Relaxed point defects in MgO (Fm-3m)

Each is one defect in a periodic cell, named by the atoms that it adds and removes. Nearby atoms may have rearranged, and its site needn't be the most stable one. Unless it was free, the lattice is the bulk crystal's, which may come from another functional.

C in place of one O atom (CMg39O38, charge +3, atomic moments summing to 0.7 μB), loosely relaxed in r2SCAN:
78
Lattice="-6.3065 4.2043 6.3065 -6.3065 -6.3065 4.2043 6.3065 4.2043 6.3065" pbc="T T T"
O -2.081 -2.106 2.135
Mg -2.135 -0.024 2.112
O 0.005 0.052 2.103
C 0.98 2.088 3.225
Mg -4.194 -4.212 3.995
O 0.066 2.1 4.133
Mg -2.106 -2.129 4.217
Mg -0.016 -0.132 4.214
Mg -4.205 0.007 4.199
O -2.083 0.016 4.203
O -4.218 2.118 4.215
Mg -2.223 2.108 4.199
O -4.204 -2.171 4.255
Mg 2.484 2.108 4.537
Mg -6.644 -4.203 5.93
O -6.304 -2.157 6.296
O -2.143 -2.164 6.306
Mg -4.215 -1.964 6.315
Mg -6.302 0.026 6.282
O -4.203 0.025 6.3
Mg -2.097 0.021 6.287
O 0.004 0.025 6.265
O -6.277 2.116 6.323
Mg -4.201 2.11 6.31
O -2.077 2.121 6.279
O 0.007 4.181 6.277
Mg 2.104 4.222 6.339
Mg 0.006 2.111 6.417
O 2.121 2.108 6.385
O -4.194 -2.16 8.394
O -8.385 -2.121 8.396
Mg -2.046 -2.079 8.386
Mg -6.318 -1.981 8.414
Mg -8.397 0.001 8.387
O -6.304 0.009 8.393
Mg -4.202 0.017 8.39
O -2.109 -0.004 8.361
Mg -0.005 -0.001 8.357
Mg -6.295 2.078 8.416
O -4.195 2.085 8.413
Mg -2.095 2.101 8.4
O 0 2.113 8.417
Mg 2.12 2.108 8.418
Mg -4.212 4.068 8.425
Mg 0.036 4.2 8.41
O 2.109 4.19 8.425
O -2.14 4.261 8.417
Mg -2.189 -0.007 10.398
O 0.019 -0.005 10.398
Mg -8.407 -2.097 10.51
O -2.09 -2.103 10.5
O -8.438 -0.012 10.545
Mg -6.279 -0.003 10.495
O -4.21 -0.016 10.475
O -6.296 2.078 10.51
Mg -4.186 2.073 10.518
O -2.092 2.088 10.499
Mg 0.01 2.123 10.467
Mg -2.046 4.174 10.504
O 0.023 4.193 10.506
O -4.193 4.257 10.503
O -1.985 6.307 10.488
Mg 0.051 6.306 10.516
O -10.513 -2.038 10.562
Mg -8.187 -0.005 12.603
O -6.239 -0.012 12.591
Mg -4.212 -0.002 12.594
O -2.185 -0.003 12.597
Mg -6.272 2.096 12.609
O -4.199 2.113 12.591
Mg -2.135 2.13 12.601
Mg -4.194 4.188 12.623
O -2.083 4.221 12.595
Mg -1.998 6.313 12.71
O -6.283 2.11 14.684
Mg -4.202 2.101 14.682
O -4.185 4.2 14.657
Mg -6.291 2.08 16.765

C in place of one O atom (CMg80O79, charge -2), relaxed in r2SCAN:
160
Lattice="-4.2043 8.4086 8.4086 -8.4086 8.4086 -4.2043 -4.2043 -8.4086 8.4086" pbc="T T T"
Mg -8.413 6.305 -2.102
O -6.306 6.292 -2.103
O -8.488 8.329 -2.105
O -4.201 2.102 -0.011
Mg -2.101 2.102 -0.009
O -10.508 4.203 0.003
Mg -8.406 4.207 0.005
O -6.3 4.201 -0.003
Mg -4.2 4.207 -0.002
O -8.415 6.291 0.005
Mg -6.307 6.305 0.004
Mg -8.395 8.424 -0.018
Mg -6.306 0.002 2.109
O -4.201 0.001 2.099
Mg -2.103 -0.004 2.099
O -10.505 2.102 2.09
Mg -8.399 2.102 2.103
O -6.278 2.102 2.082
Mg -4.195 2.102 2.098
O -2.114 2.102 2.096
Mg -10.508 4.209 2.101
O -8.397 4.209 2.089
Mg -6.306 4.201 2.109
O -4.201 4.203 2.099
O -10.513 6.326 2.083
Mg -8.408 6.306 2.102
O -6.304 6.287 2.121
Mg -10.511 8.411 2.095
O -8.419 8.404 2.115
Mg -6.309 8.404 2.103
O -10.539 10.511 2.122
Mg -8.418 10.511 2.101
Mg -10.511 12.61 2.095
O -10.508 -0.079 4.125
O -8.325 2.102 4.127
O -10.508 4.284 4.125
Mg -6.308 -2.097 4.208
O -4.204 -2.102 4.204
Mg -2.1 -2.097 4.201
Mg -12.595 0.016 4.218
Mg -8.422 0.016 4.222
O -6.287 -0.004 4.201
Mg -4.204 -0.003 4.204
O -2.121 -0.004 4.207
Mg -6.302 2.102 4.206
O -4.204 2.102 4.204
Mg -2.106 2.102 4.203
Mg -12.595 4.188 4.218
Mg -8.422 4.188 4.222
O -6.287 4.208 4.201
Mg -4.204 4.207 4.204
O -2.121 4.208 4.207
Mg -10.51 6.307 4.2
O -8.402 6.322 4.199
Mg -6.308 6.301 4.208
O -4.204 6.306 4.204
O -10.517 8.412 4.207
Mg -8.411 8.406 4.199
O -6.309 8.409 4.201
O -12.616 10.511 4.215
Mg -10.518 10.511 4.203
O -8.419 10.511 4.201
O -10.517 12.61 4.207
Mg -10.509 2.102 4.251
Mg -6.3 -4.207 6.306
O -4.207 -4.201 6.287
Mg -8.404 -2.103 6.307
O -6.288 -2.122 6.304
Mg -4.2 -2.108 6.308
O -8.329 -0.08 6.309
Mg -10.511 0.046 6.306
Mg -6.305 -0.005 6.309
O -4.207 0.001 6.309
Mg -12.566 2.102 6.305
C -10.511 2.102 6.306
Mg -8.455 2.102 6.308
O -6.294 2.102 6.313
Mg -4.213 2.102 6.31
Mg -10.511 4.158 6.306
Mg -6.305 4.208 6.309
O -4.207 4.203 6.309
O -12.693 4.284 6.304
O -8.329 4.284 6.309
Mg -12.618 6.307 6.306
O -10.511 6.321 6.306
Mg -8.404 6.307 6.307
O -6.288 6.326 6.305
Mg -4.2 6.312 6.309
O -12.611 8.412 6.312
Mg -10.511 8.403 6.306
O -8.411 8.412 6.3
Mg -6.3 8.411 6.306
Mg -12.614 10.511 6.314
O -10.511 10.511 6.306
Mg -8.408 10.511 6.299
O -12.611 12.61 6.313
Mg -10.511 12.618 6.306
O -8.411 12.61 6.3
O -4.282 -6.306 8.326
O -6.319 -4.2 8.397
O -8.403 -2.118 8.415
Mg -6.306 -2.102 8.409
O -4.209 -2.087 8.402
Mg -8.427 0.015 8.395
O -6.293 -0.005 8.419
Mg -4.209 -0.003 8.411
Mg -10.513 2.102 8.362
Mg -6.308 2.102 8.418
Mg -12.599 4.188 8.39
Mg -8.427 4.188 8.395
O -6.293 4.209 8.42
Mg -4.209 4.207 8.411
O -12.62 6.322 8.414
Mg -10.511 6.307 8.413
O -8.403 6.322 8.415
Mg -6.306 6.306 8.409
O -4.209 6.291 8.402
O -14.712 8.409 8.411
Mg -12.61 8.406 8.413
O -10.504 8.411 8.406
Mg -8.404 8.406 8.406
O -6.319 8.404 8.397
Mg -14.711 10.511 8.417
O -12.602 10.511 8.412
Mg -10.503 10.51 8.409
O -10.513 -0.08 8.488
O -12.696 2.102 8.486
O -8.331 2.102 8.491
O -10.513 4.284 8.488
Mg -6.308 -4.2 10.508
Mg -8.412 -2.097 10.509
O -6.325 -2.083 10.513
O -8.405 -0.004 10.53
Mg -6.313 0.002 10.511
O -10.517 2.102 10.522
Mg -8.41 2.102 10.515
O -6.287 2.102 10.539
O -12.624 4.209 10.523
Mg -10.514 4.209 10.512
O -8.405 4.208 10.53
Mg -6.313 4.202 10.511
O -14.717 6.287 10.492
Mg -12.613 6.306 10.511
O -10.509 6.326 10.529
Mg -8.412 6.301 10.509
O -6.325 6.287 10.513
Mg -14.712 8.404 10.509
O -12.602 8.404 10.498
Mg -6.304 -2.108 12.609
Mg -8.409 -0.003 12.613
Mg -10.514 2.102 12.604
O -8.409 2.102 12.613
Mg -12.615 4.207 12.608
O -10.514 4.203 12.61
Mg -8.409 4.207 12.613
Mg -14.714 6.305 12.608
O -12.606 6.291 12.608
O -8.412 -0.004 14.696
O -10.53 2.102 14.687
Mg -8.407 2.102 14.71

C in place of one O atom (CMg80O79, atomic moments summing to 1.1 μB), relaxed in r2SCAN:
160
Lattice="-4.2043 8.4086 8.4086 -8.4086 8.4086 -4.2043 -4.2043 -8.4086 8.4086" pbc="T T T"
O -4.206 4.205 -2.102
Mg -8.424 6.289 -2.105
O -6.31 6.291 -2.106
O -8.452 8.364 -2.11
O -4.21 2.102 -0.003
Mg -2.119 2.1 -0.017
O -10.509 4.204 0.004
Mg -8.408 4.203 0.002
O -6.307 4.204 0.001
Mg -4.207 4.204 -0.001
O -8.409 6.303 0.001
Mg -6.308 6.303 0.003
Mg -8.404 8.411 -0.008
Mg -6.31 0.004 2.109
O -4.21 0.001 2.105
Mg -2.118 -0.016 2.099
O -10.515 2.098 2.087
Mg -8.405 2.102 2.1
O -6.307 2.103 2.103
Mg -4.208 2.102 2.101
O -2.118 2.098 2.098
Mg -10.51 4.209 2.101
O -8.409 4.203 2.104
Mg -6.308 4.204 2.104
O -4.205 4.205 2.1
O -10.51 6.308 2.103
Mg -8.409 6.306 2.102
O -6.308 6.305 2.101
Mg -10.509 8.408 2.1
O -8.408 8.41 2.1
Mg -6.307 8.404 2.104
O -10.51 10.51 2.101
Mg -8.412 10.511 2.104
Mg -10.508 12.609 2.096
Mg -10.545 2.066 4.129
Mg -6.308 -2.096 4.21
O -4.206 -2.099 4.21
Mg -2.103 -2.102 4.206
O -10.518 -0.045 4.16
Mg -8.416 0.003 4.209
O -6.307 0.005 4.211
Mg -4.204 0 4.207
O -2.103 0 4.205
O -8.411 2.103 4.208
Mg -6.303 2.104 4.203
O -4.204 2.102 4.204
Mg -2.106 2.1 4.206
Mg -12.609 4.197 4.208
O -10.51 4.202 4.207
Mg -8.412 4.202 4.213
O -6.305 4.204 4.204
Mg -4.204 4.204 4.201
O -2.102 4.199 4.198
O -12.61 6.306 4.206
Mg -10.509 6.31 4.202
O -8.408 6.31 4.204
Mg -6.306 6.306 4.203
O -4.203 6.303 4.199
Mg -12.61 8.409 4.205
O -10.51 8.408 4.203
Mg -8.409 8.41 4.203
O -6.309 8.409 4.2
O -12.608 10.511 4.207
Mg -10.51 10.508 4.203
O -8.411 10.51 4.201
Mg -12.611 12.611 4.204
O -10.511 12.606 4.202
Mg -6.307 -4.204 6.307
O -4.203 -4.204 6.305
Mg -8.406 -2.105 6.307
O -6.306 -2.102 6.309
Mg -4.202 -2.103 6.309
Mg -10.545 -0.075 6.271
O -8.411 0.003 6.307
Mg -6.303 -0.003 6.31
O -4.203 -0.001 6.308
Mg -12.689 2.067 6.271
C -10.511 2.102 6.306
Mg -8.333 2.137 6.341
O -6.29 2.106 6.311
Mg -4.2 2.102 6.307
O -12.611 4.201 6.306
O -8.365 4.249 6.314
Mg -6.29 4.22 6.31
O -4.199 4.203 6.304
Mg -10.476 4.28 6.342
Mg -12.616 6.31 6.306
O -10.507 6.322 6.31
Mg -8.393 6.324 6.31
O -6.297 6.316 6.305
Mg -4.202 6.305 6.3
O -12.611 8.408 6.306
Mg -10.51 8.411 6.307
O -8.409 8.414 6.305
Mg -6.307 8.409 6.301
Mg -12.609 10.509 6.311
O -10.511 10.511 6.306
Mg -8.413 10.512 6.301
O -12.612 12.607 6.308
Mg -10.512 12.61 6.306
O -4.248 -6.314 8.365
O -6.31 -4.204 8.409
O -8.412 -2.102 8.407
Mg -6.306 -2.102 8.409
O -10.511 0.002 8.406
Mg -8.413 0.007 8.405
O -6.303 -0.001 8.408
O -12.61 2.102 8.405
Mg -6.29 2.104 8.425
Mg -12.605 4.201 8.404
Mg -8.398 4.215 8.42
O -6.297 4.207 8.415
O -12.612 6.31 8.406
Mg -10.509 6.324 8.426
O -8.406 6.316 8.415
Mg -6.306 6.306 8.409
O -4.207 6.297 8.402
Mg -12.612 8.41 8.408
O -10.51 8.415 8.411
Mg -8.411 8.41 8.409
O -6.316 8.406 8.402
Mg -4.215 8.397 8.397
Mg -14.711 10.509 8.409
O -12.61 10.511 8.412
Mg -10.511 10.513 8.41
Mg -10.476 2.138 8.483
O -8.365 2.109 8.452
O -10.503 4.249 8.452
Mg -6.31 -4.202 10.508
Mg -8.41 -2.102 10.508
O -6.307 -2.103 10.508
O -8.409 -0.001 10.512
Mg -6.306 -0.001 10.51
O -10.507 2.106 10.525
Mg -8.392 2.105 10.526
O -6.294 2.102 10.522
O -12.612 4.203 10.513
Mg -10.508 4.222 10.527
O -8.405 4.209 10.522
Mg -6.306 4.204 10.517
O -14.715 6.293 10.498
Mg -12.613 6.306 10.511
O -10.511 6.319 10.524
Mg -8.41 6.308 10.517
O -6.316 6.297 10.513
Mg -14.718 8.391 10.494
O -12.614 8.41 10.509
Mg -6.304 -2.108 12.608
Mg -8.41 -0.004 12.609
O -6.306 -0.004 12.608
Mg -10.514 2.103 12.612
O -8.409 2.102 12.613
Mg -12.613 4.203 12.614
O -10.511 4.208 12.618
Mg -8.407 4.208 12.616
Mg -14.717 6.289 12.596
O -12.613 6.303 12.616
O -8.413 -0.005 14.704
O -10.523 2.102 14.704
Mg -8.425 2.099 14.7

C in place of one O atom (CMg80O79, charge -1, atomic moments summing to 0.6 μB), relaxed in r2SCAN:
160
Lattice="-4.2043 8.4086 8.4086 -8.4086 8.4086 -4.2043 -4.2043 -8.4086 8.4086" pbc="T T T"
Mg -8.408 6.31 -2.104
O -6.302 6.296 -2.107
O -8.438 8.379 -2.108
O -4.206 2.102 -0.006
Mg -2.111 2.103 -0.015
O -10.506 4.205 0.004
Mg -8.406 4.206 0.003
O -6.304 4.203 -0.001
Mg -4.205 4.206 -0.001
Mg -10.505 6.312 -0.002
O -8.408 6.301 0.001
Mg -6.306 6.31 0.001
Mg -8.393 8.424 -0.017
Mg -6.305 0.003 2.108
O -4.2 0.003 2.101
Mg -2.098 0 2.099
O -10.512 2.098 2.094
Mg -8.406 2.101 2.107
O -6.295 2.103 2.096
Mg -4.201 2.103 2.101
O -2.111 2.106 2.094
Mg -10.51 4.205 2.105
O -8.406 4.205 2.098
Mg -6.31 4.203 2.107
O -4.207 4.204 2.102
O -10.509 6.315 2.095
Mg -8.408 6.306 2.102
O -6.308 6.298 2.109
Mg -10.507 8.41 2.097
O -8.411 8.408 2.105
Mg -6.307 8.408 2.099
O -10.522 10.51 2.108
Mg -8.412 10.512 2.097
Mg -10.512 12.61 2.096
O -10.51 -0.068 4.136
Mg -6.304 -2.098 4.207
O -4.199 -2.099 4.205
Mg -12.607 0.005 4.204
Mg -8.412 0.002 4.21
O -6.293 -0.001 4.203
Mg -4.201 0 4.203
O -2.106 0.001 4.203
Mg -10.542 2.071 4.196
O -8.377 2.098 4.175
Mg -6.308 2.101 4.207
O -4.204 2.102 4.204
Mg -2.1 2.104 4.201
Mg -12.61 4.2 4.207
O -10.514 4.236 4.173
Mg -8.424 4.189 4.221
O -6.302 4.203 4.205
Mg -4.207 4.204 4.206
O -2.115 4.205 4.206
Mg -10.511 6.303 4.204
O -8.408 6.312 4.203
Mg -6.312 6.301 4.206
O -4.209 6.304 4.203
Mg -12.612 8.407 4.206
O -10.512 8.41 4.205
Mg -8.41 8.407 4.201
O -6.311 8.408 4.2
O -12.611 10.511 4.21
Mg -10.513 10.51 4.202
O -8.415 10.51 4.2
O -10.514 12.609 4.204
Mg -6.303 -4.207 6.304
O -4.205 -4.202 6.295
Mg -8.396 -2.111 6.305
O -6.289 -2.118 6.305
Mg -4.199 -2.106 6.307
O -8.339 -0.068 6.308
Mg -10.478 -0.008 6.275
Mg -6.296 -0.012 6.309
O -4.201 0 6.307
Mg -12.621 2.134 6.273
C -10.511 2.102 6.306
Mg -8.4 2.07 6.339
O -6.297 2.098 6.314
Mg -4.207 2.101 6.308
Mg -10.543 4.212 6.338
O -8.379 4.234 6.312
Mg -6.31 4.204 6.31
O -4.208 4.201 6.308
O -12.682 4.272 6.305
Mg -12.625 6.315 6.308
O -10.515 6.317 6.311
Mg -8.409 6.303 6.308
O -6.302 6.312 6.305
Mg -4.206 6.305 6.305
O -12.611 8.412 6.311
Mg -10.51 8.406 6.307
O -8.411 8.409 6.303
Mg -6.307 8.408 6.303
Mg -12.61 10.511 6.313
O -10.511 10.511 6.306
Mg -8.411 10.51 6.3
O -12.61 12.613 6.31
Mg -10.511 12.615 6.306
O -8.411 12.61 6.302
O -4.272 -6.307 8.339
O -6.319 -4.2 8.4
O -8.407 -2.112 8.413
Mg -6.306 -2.102 8.409
O -4.206 -2.093 8.404
O -10.507 -0.031 8.44
Mg -8.411 0.005 8.405
O -6.293 -0.005 8.417
O -12.644 2.106 8.438
Mg -10.479 2.133 8.417
Mg -6.297 2.102 8.424
Mg -12.609 4.202 8.403
Mg -8.414 4.2 8.409
O -6.297 4.208 8.416
Mg -4.207 4.206 8.41
O -12.619 6.32 8.414
Mg -10.511 6.316 8.422
O -8.403 6.316 8.414
Mg -6.306 6.306 8.409
O -4.209 6.297 8.404
Mg -12.611 8.409 8.413
O -10.506 8.412 8.41
Mg -8.406 8.407 8.408
O -6.315 8.405 8.401
Mg -14.711 10.511 8.415
O -12.606 10.511 8.413
Mg -10.508 10.511 8.411
O -8.34 2.102 8.478
O -10.511 4.273 8.477
Mg -6.317 -4.193 10.508
Mg -8.414 -2.099 10.51
O -6.324 -2.086 10.512
O -8.408 -0.003 10.523
Mg -6.31 0.002 10.513
O -10.51 2.107 10.519
Mg -8.398 2.104 10.522
O -6.288 2.103 10.533
O -12.62 4.206 10.518
Mg -10.51 4.218 10.52
O -8.401 4.211 10.527
Mg -6.305 4.205 10.514
O -14.718 6.289 10.494
Mg -12.613 6.307 10.511
O -10.507 6.324 10.527
Mg -8.406 6.307 10.512
O -6.31 6.301 10.512
Mg -14.716 8.396 10.502
O -12.606 8.407 10.503
Mg -6.308 -2.106 12.61
Mg -8.412 -0.004 12.612
O -6.306 0 12.614
Mg -10.515 2.102 12.606
O -8.409 2.102 12.613
Mg -12.614 4.204 12.609
O -10.511 4.205 12.612
Mg -8.405 4.208 12.614
Mg -14.714 6.297 12.6
O -12.606 6.293 12.607
O -8.416 -0.007 14.699
O -10.529 2.101 14.692
Mg -8.419 2.1 14.704

Tl in place of one Mg atom (Mg38O39Tl, charge +1), relaxed in r2SCAN:
78
Lattice="-6.3065 4.2043 6.3065 -6.3065 -6.3065 4.2043 6.3065 4.2043 6.3065" pbc="T T T"
O -2.095 -2.096 2.09
Mg -2.148 0 2.143
O 0.001 -0.003 2.205
Mg -4.156 -4.162 4.198
O -4.197 -2.095 4.196
Mg -2.099 -2.098 4.202
Mg -4.206 -0.004 4.206
O -2.108 0.002 4.209
Mg 0.001 0.004 4.247
O -4.209 2.108 4.208
Mg -2.096 2.1 4.207
O 0.001 2.105 4.209
Mg 2.098 2.1 4.206
Mg -6.306 -4.166 6.348
O -4.21 -4.214 6.294
O -6.305 -2.107 6.303
Mg -4.205 -2.102 6.296
O -2.108 -2.108 6.293
Mg -6.306 -0.048 6.308
O -4.197 -0.01 6.306
Mg -2.099 -0.008 6.3
O 0.001 0 6.305
O -6.305 1.993 6.301
Mg -4.156 2.056 6.304
O -2.091 2.093 6.307
Mg 0.001 2.104 6.3
O 2.093 2.093 6.307
O -8.398 -2.109 8.397
Mg -6.305 -2.102 8.408
O -4.213 -2.109 8.397
Mg -2.148 -2.106 8.36
Mg -8.402 -0.008 8.404
O -6.305 -0.011 8.409
Mg -4.209 -0.008 8.404
O -2.095 -0.01 8.412
Mg 0.001 0.044 8.364
Mg -6.305 2.055 8.445
O -4.209 2.108 8.396
Mg -2.096 2.107 8.404
O 0.001 2.109 8.4
Mg 2.098 2.107 8.404
Mg -4.156 4.204 8.449
O -2.091 4.207 8.411
Mg 0.001 4.201 8.4
O 2.093 4.208 8.411
O -10.404 -2.104 10.506
Mg -8.362 -2.104 10.506
O -6.305 -2.104 10.506
Mg -4.249 -2.104 10.506
O -2.207 -2.104 10.506
O -8.398 0.005 10.501
Mg -6.306 -0.005 10.508
O -4.213 0.005 10.501
Mg -2.148 0.043 10.504
O 0.001 0.105 10.508
O -6.305 2.099 10.504
Mg -4.205 2.107 10.508
O -2.107 2.109 10.502
Mg 0.001 2.147 10.5
O -4.197 4.207 10.515
Mg -2.099 4.201 10.513
O 0.001 4.205 10.505
O -2.095 6.313 10.514
Mg 0.001 6.265 10.461
Mg -8.402 -0.002 12.602
O -6.305 -0.006 12.6
Mg -4.209 -0.002 12.602
O -2.095 -0.01 12.6
Mg -6.305 2.095 12.562
O -4.197 2.096 12.6
Mg -2.099 2.102 12.602
Mg -4.205 4.196 12.607
O -2.107 4.194 12.613
Mg -2.148 6.26 12.61
O -6.305 2.102 14.604
Mg -4.156 2.099 14.666
O -4.209 4.195 14.719
Tl -6.305 2.101 16.813

Tl in place of one Mg atom (Mg38O39Tl, atomic moments summing to 0.9 μB), relaxed in r2SCAN:
78
Lattice="-6.3065 4.2043 6.3065 -6.3065 -6.3065 4.2043 6.3065 4.2043 6.3065" pbc="T T T"
O -2.098 -2.098 2.091
Mg -2.135 0.001 2.128
O 0.001 -0.001 2.302
Mg -4.17 -4.176 4.197
O -4.188 -2.087 4.193
Mg -2.102 -2.094 4.198
Mg -4.203 0.001 4.21
O -2.117 0.005 4.217
O -4.206 2.107 4.206
Mg -2.095 2.1 4.207
O 0.001 2.119 4.217
Mg 2.097 2.101 4.207
Mg 0.001 0.01 4.263
Mg -6.305 -4.18 6.331
O -4.206 -4.213 6.296
O -6.305 -2.1 6.309
Mg -4.203 -2.106 6.292
O -2.117 -2.111 6.285
Mg -6.305 -0.065 6.314
O -4.188 -0.019 6.309
Mg -2.102 -0.012 6.304
O 0.001 0.005 6.298
O -6.305 1.896 6.304
Mg -4.17 2.07 6.305
O -2.082 2.082 6.308
Mg 0.001 2.097 6.304
O 2.084 2.082 6.308
O -8.389 -2.11 8.386
Mg -6.305 -2.105 8.401
O -4.222 -2.11 8.386
Mg -2.135 -2.107 8.374
Mg -8.401 -0.009 8.404
O -6.305 -0.019 8.422
Mg -4.21 -0.009 8.404
O -2.099 -0.008 8.41
Mg 0.001 0.027 8.377
Mg -6.305 2.072 8.431
O -4.206 2.106 8.398
Mg -2.095 2.108 8.404
O 0.001 2.118 8.386
Mg 2.097 2.108 8.404
Mg -4.17 4.205 8.434
O -2.082 4.209 8.422
Mg 0.001 4.204 8.408
O 2.084 4.208 8.422
O -10.304 -2.104 10.506
Mg -8.342 -2.104 10.507
O -6.305 -2.104 10.507
Mg -4.269 -2.104 10.506
O -2.307 -2.104 10.506
O -8.389 0.016 10.5
Mg -6.305 0.002 10.505
O -4.222 0.016 10.5
Mg -2.135 0.028 10.503
O 0.001 0.202 10.504
O -6.305 2.093 10.51
Mg -4.203 2.11 10.504
O -2.116 2.117 10.499
Mg 0.001 2.163 10.495
O -4.188 4.209 10.523
Mg -2.102 4.205 10.516
O 0.001 4.199 10.499
O -2.098 6.311 10.512
Mg 0.001 6.278 10.478
Mg -6.305 2.089 12.545
Mg -8.401 -0.002 12.601
O -6.305 -0.02 12.591
Mg -4.209 -0.002 12.601
O -2.098 -0.008 12.602
O -4.188 2.093 12.591
Mg -2.101 2.098 12.599
Mg -4.203 4.193 12.611
O -2.116 4.186 12.616
Mg -2.135 6.275 12.611
O -6.306 2.099 14.507
Mg -4.17 2.097 14.681
O -4.206 4.196 14.717
Tl -6.305 2.1 16.813

Tl in place of one Mg atom (Mg79O80Tl, charge -1), relaxed in r2SCAN:
160
Lattice="-4.2043 8.4086 8.4086 -8.4086 8.4086 -4.2043 -4.2043 -8.4086 8.4086" pbc="T T T"
O -4.204 4.204 -2.103
Mg -8.41 6.292 -2.092
O -6.307 6.305 -2.102
O -8.411 8.41 -1.81
O -4.241 2.132 -0.006
Mg -2.115 2.116 -0.002
Mg -8.414 4.199 0.009
O -6.312 4.21 0
Mg -4.214 4.21 -0.006
Mg -10.508 6.309 0.002
O -8.413 6.278 0.035
Mg -6.317 6.31 0.002
Mg -10.508 10.508 0.002
Mg -8.415 8.409 0.095
Mg -6.307 0 2.102
O -4.24 0 2.125
Mg -2.117 0.001 2.11
O -10.51 2.104 2.102
Mg -8.405 2.099 2.111
O -6.307 2.106 2.101
Mg -4.209 2.099 2.091
O -2.103 2.104 2.1
Mg -10.515 4.209 2.106
O -8.408 4.199 2.106
Mg -6.307 4.205 2.101
O -4.205 4.199 2.096
O -10.512 6.311 2.106
Mg -8.409 6.292 2.111
O -6.307 6.303 2.101
Mg -10.525 8.409 2.107
O -8.417 8.409 2.118
Mg -6.307 8.409 2.101
O -10.512 10.506 2.106
Mg -8.409 10.525 2.111
Mg -10.515 12.608 2.106
O -2.102 -4.204 4.203
Mg -6.297 -2.117 4.203
O -4.205 -2.1 4.195
O -10.219 0.001 4.207
Mg -8.313 0 4.21
O -6.29 0 4.212
Mg -4.209 0 4.203
O -2.136 0 4.236
Mg -10.499 2.117 4.205
O -8.372 2.132 4.208
Mg -6.297 2.117 4.203
O -4.205 2.101 4.195
O -12.611 2.396 4.204
O -10.481 4.242 4.204
Mg -8.399 4.21 4.208
O -6.301 4.21 4.202
Mg -4.2 4.199 4.194
O -2.102 4.204 4.203
Mg -10.497 6.315 4.205
O -8.4 6.308 4.203
Mg -6.297 6.31 4.199
O -4.2 6.277 4.167
O -10.515 8.409 4.196
Mg -8.408 8.409 4.198
O -6.33 8.409 4.168
Mg -10.497 10.503 4.205
O -8.4 10.509 4.203
O -10.481 12.575 4.205
O -12.612 14.419 4.205
Mg -6.301 -4.2 6.309
O -4.203 -4.167 6.276
Mg -8.405 -2.099 6.302
O -6.301 -2.098 6.306
Mg -4.203 -2.094 6.291
Mg -10.502 0.001 6.319
O -8.375 0 6.34
Mg -6.3 0 6.319
O -4.212 0 6.31
Mg -12.614 2.116 6.318
O -10.511 2.104 6.307
Mg -8.405 2.1 6.302
O -6.301 2.098 6.307
Mg -4.203 2.094 6.291
O -12.615 4.242 6.335
Mg -10.516 4.209 6.301
O -8.409 4.205 6.306
Mg -6.301 4.2 6.31
O -4.203 4.167 6.276
Mg -12.615 6.314 6.319
O -10.517 6.311 6.304
Mg -8.413 6.31 6.308
O -6.305 6.306 6.305
Mg -4.202 6.293 6.293
O -12.606 8.409 6.3
Mg -10.517 8.409 6.292
O -8.442 8.409 6.271
Mg -6.316 8.409 6.292
Mg -12.614 10.503 6.319
O -10.517 10.506 6.304
Mg -8.413 10.508 6.308
O -12.614 12.575 6.336
Mg -10.516 12.608 6.301
O -6.336 -4.167 8.406
Mg -4.205 -4.105 8.408
O -8.417 -2.101 8.407
Mg -6.32 -2.094 8.406
O -4.205 -2.077 8.407
O -10.488 0 8.443
Mg -8.41 0 8.412
O -6.302 0 8.415
Mg -4.205 0 8.407
O -12.618 2.132 8.444
Mg -10.521 2.099 8.411
O -8.417 2.101 8.408
Mg -6.321 2.094 8.406
O -4.204 2.077 8.407
Mg -4.204 4.104 8.408
Mg -12.618 4.21 8.417
O -10.517 4.199 8.409
Mg -8.418 4.199 8.403
O -6.336 4.167 8.406
O -12.613 6.308 8.416
Mg -10.521 6.292 8.408
O -8.445 6.278 8.403
Mg -6.319 6.292 8.407
O -14.681 8.409 8.373
Mg -12.608 8.409 8.408
O -10.528 8.409 8.399
Mg -8.507 8.409 8.401
O -6.602 8.41 8.406
Tl -4.206 8.407 8.406
O -12.613 10.509 8.416
Mg -10.521 10.526 8.408
Mg -6.303 -4.2 10.505
Mg -8.409 -2.117 10.499
O -6.306 -2.098 10.504
O -8.4 0 10.492
Mg -6.293 0 10.503
O -10.511 2.106 10.51
Mg -8.409 2.117 10.499
O -6.306 2.098 10.504
O -12.612 4.21 10.515
Mg -10.511 4.205 10.51
O -8.41 4.21 10.504
Mg -6.302 4.2 10.505
O -14.714 6.306 10.511
Mg -12.609 6.31 10.52
O -10.511 6.303 10.51
Mg -8.413 6.31 10.5
O -6.307 6.306 10.509
Mg -14.702 8.409 10.5
O -12.579 8.409 10.487
Mg -8.402 0 12.514
Mg -6.31 -2.099 12.608
Mg -10.501 2.099 12.608
O -8.404 2.132 12.575
Mg -6.31 2.099 12.608
Mg -12.603 4.198 12.617
O -10.506 4.198 12.611
Mg -8.404 4.21 12.602
Mg -14.703 6.292 12.614
O -12.577 6.277 12.617
O -8.404 0.001 14.419
O -10.51 2.103 14.714
Mg -8.407 2.116 14.701
